Relaxed surfaces of ZrMn2Be3 (P6/mmm)

Miller indices refer to the conventional cell with roughly a = 4.8 Å, c = 3.5 Å. A slab's termination, or an adsorbate's site, needn't be the most stable one. Unless it was free, the lattice is the bulk crystal's, which may come from another functional.

A (0001) slab (9 Be, 6 Mn and 3 Zr atoms), relaxed in r2SCAN with the first 6 atoms held:
18
Lattice="4.8076 0 0 -2.4038 4.1635 0 0 0 24.4323" pbc="T T F"
Zr 0 0 11.273
Mn 2.404 1.388 11.273
Mn 0 2.776 11.273
Be 2.404 0 13.159
Be -1.202 2.082 13.159
Be 1.202 2.082 13.159
Mn 2.404 1.388 7.377
Mn 0 2.776 7.377
Zr 0 0 7.861
Be 2.404 0 9.367
Be -1.202 2.082 9.367
Be 1.202 2.082 9.367
Mn 2.404 1.388 15.01
Mn 0 2.776 15.01
Zr 0 0 15.131
Be 2.404 0 16.755
Be -1.202 2.082 16.755
Be 1.202 2.082 16.755
